Relaxed crystal structures

RuSeS (P213), relaxed in PBE:
{"group": "P2_13", "cell": {"a": 5.825}, "sites": [["Ru", "4a", 0.9913, 0.9913, 0.9913], ["S", "4a", 0.3838, 0.3838, 0.3838], ["Se", "4a", 0.6192, 0.6192, 0.6192]]}

SnRu2S4 (Fd-3m), relaxed in PBE:
{"group": "Fd-3m", "origin": 2, "cell": {"a": 10.34}, "sites": [["Sn", "8a", 0.125, 0.125, 0.125], ["Ru", "16d", 0.5, 0.5, 0.5], ["S", "32e", 0.2704, 0.2704, 0.2704]]}

ZrRu2S4 (Fd-3m), relaxed in PBE:
{"group": "Fd-3m", "origin": 2, "cell": {"a": 10.198}, "sites": [["Zr", "8a", 0.125, 0.125, 0.125], ["Ru", "16d", 0.5, 0.5, 0.5], ["S", "32e", 0.2659, 0.2659, 0.2659]]}

RuSbS (F-43m), relaxed in PBE:
{"group": "F-43m", "cell": {"a": 10.209}, "sites": [["Ru", "16e", 0.5983, 0.5983, 0.5983], ["S", "16e", 0.3742, 0.3742, 0.3742], ["Sb", "16e", 0.8637, 0.8637, 0.8637]]}

SnRu2TeS2 (P21), relaxed in PBE:
{"group": "P2_1", "cell": {"a": 6.301, "b": 6.19, "c": 6.304, "beta": 111.89}, "sites": [["Ru", "2a", 0.3059, 0.014, 0.0546], ["Ru", "2a", 0.7082, 0.9802, 0.4465], ["S", "2a", 0.35, 0.3639, 0.9297], ["S", "2a", 0.6432, 0.6358, 0.5826], ["Sn", "2a", 0.1445, 0.6293, 0.1136], ["Te", "2a", 0.8492, 0.366, 0.3699]]}

SnRu2TeS2 (Pc), relaxed in PBE:
{"group": "Pc", "cell": {"a": 6.314, "b": 6.195, "c": 6.295, "beta": 111.91}, "sites": [["Ru", "2a", 0.303, 0.7708, 0.304], ["Ru", "2a", 0.7022, 0.7392, 0.6989], ["S", "2a", 0.3521, 0.119, 0.1771], ["S", "2a", 0.6354, 0.3907, 0.823], ["Sn", "2a", 0.1535, 0.3833, 0.3697], ["Te", "2a", 0.8607, 0.1204, 0.6305]]}

Ru2IrSb3S3 (Pc), relaxed in PBE:
{"group": "Pc", "cell": {"a": 8.928, "b": 6.162, "c": 6.276, "beta": 89.22}, "sites": [["Ru", "2a", 0, 0.7676, 0], ["S", "2a", 0.0409, 0.1187, 0.8569], ["Sb", "2a", 0.9154, 0.3813, 0.1249], ["Ru", "2a", 0.2649, 0.7356, 0.2401], ["S", "2a", 0.2269, 0.379, 0.3868], ["Sb", "2a", 0.3606, 0.116, 0.1183], ["Ir", "2a", 0.644, 0.7662, 0.6276], ["Sb", "2a", 0.5633, 0.3733, 0.7515], ["S", "2a", 0.7196, 0.1224, 0.4951]]}

Ru3Sb2TeS3 (Pc), relaxed in PBE:
{"group": "Pc", "cell": {"a": 8.92, "b": 6.162, "c": 6.272, "beta": 89.51}, "sites": [["Ru", "2a", 0, 0.7675, 0], ["S", "2a", 0.0422, 0.1197, 0.8565], ["Sb", "2a", 0.9141, 0.3812, 0.1227], ["Ru", "2a", 0.2658, 0.7353, 0.2413], ["S", "2a", 0.2247, 0.3778, 0.3861], ["Sb", "2a", 0.3613, 0.1162, 0.1205], ["Ru", "2a", 0.6444, 0.7684, 0.6268], ["Te", "2a", 0.5656, 0.3768, 0.7524], ["S", "2a", 0.7201, 0.1149, 0.4855]]}

RhRu2Sb3S3 (Pc), relaxed in PBE:
{"group": "Pc", "cell": {"a": 8.901, "b": 6.164, "c": 6.273, "beta": 89.26}, "sites": [["Ru", "2a", 0, 0.7673, 0], ["S", "2a", 0.0413, 0.1189, 0.857], ["Sb", "2a", 0.9148, 0.3817, 0.1247], ["Ru", "2a", 0.2657, 0.736, 0.2394], ["S", "2a", 0.2275, 0.3792, 0.386], ["Sb", "2a", 0.362, 0.1171, 0.1185], ["Rh", "2a", 0.6448, 0.7657, 0.6296], ["Sb", "2a", 0.5655, 0.373, 0.752], ["S", "2a", 0.7214, 0.1229, 0.4974]]}

SnRuS (P21/c), relaxed in PBE:
{"group": "P2_1/c", "cell": {"a": 6.277, "b": 6.187, "c": 6.306, "beta": 109.21}, "sites": [["Ru", "4e", 0.3098, 0.0225, 0.3125], ["S", "4e", 0.3548, 0.3598, 0.1706], ["Sn", "4e", 0.1388, 0.632, 0.3756]]}
